Relaxed point defects in BiPdTe (P213)

Each is one defect in a periodic cell, named by the atoms that it adds and removes. Nearby atoms may have rearranged, and its site needn't be the most stable one. Unless it was free, the lattice is the bulk crystal's, which may come from another functional.

One Bi vacancy (Bi15Pd16Te16), relaxed in r2SCAN:
47
Lattice="6.7243 -6.7243 -6.7243 6.7243 6.7243 -6.7243 6.7243 6.7243 6.7243" pbc="T T T"
Te 12.616 0.832 -9.306
Pd 15.113 1.708 -8.479
Te 7.557 -2.582 -7.557
Te 14.276 4.188 -7.568
Bi 10.906 2.536 -7.526
Te 7.574 4.254 -7.508
Te 10.913 -0.844 -5.897
Bi 7.546 0.767 -5.902
Te 10.867 5.892 -5.892
Te 17.703 5.94 -5.874
Pd 8.433 -1.755 -5.06
Pd 15.17 5.061 -5.098
Pd 11.785 1.627 -5.003
Pd 5.055 1.677 -5.049
Pd 8.506 4.839 -5.037
Pd 11.694 8.389 -5.016
Pd 18.287 8.412 -4.943
Bi 5.89 -2.601 -4.155
Bi 5.954 4.171 -4.172
Bi 12.647 4.182 -4.189
Te 9.305 2.416 -4.145
Bi 9.291 -0.854 -2.565
Bi 2.552 -0.77 -2.553
Bi 9.294 5.89 -2.601
Te 5.904 0.855 -2.514
Te 12.665 0.85 -2.47
Bi 15.984 5.922 -2.543
Te 12.605 7.552 -2.536
Pd 15.136 1.782 -1.886
Pd 5.066 -1.661 -1.662
Pd 8.402 1.676 -1.67
Pd 5.064 5.062 -1.658
Pd 11.786 5.066 -1.661
Pd 15.075 8.446 -1.663
Bi 10.883 9.291 -0.854
Bi 4.124 2.569 -0.834
Bi 10.896 2.552 -0.77
Te 7.579 4.21 -0.82
Bi 7.491 0.822 0.822
Bi 7.547 7.546 0.767
Te 10.934 5.904 0.855
Pd 8.4 5.055 1.677
Te 2.405 2.405 2.405
Te 9.304 9.305 2.416
Te 9.14 2.579 2.58
Bi 5.87 4.159 2.566
Pd 5.083 5.083 5.083
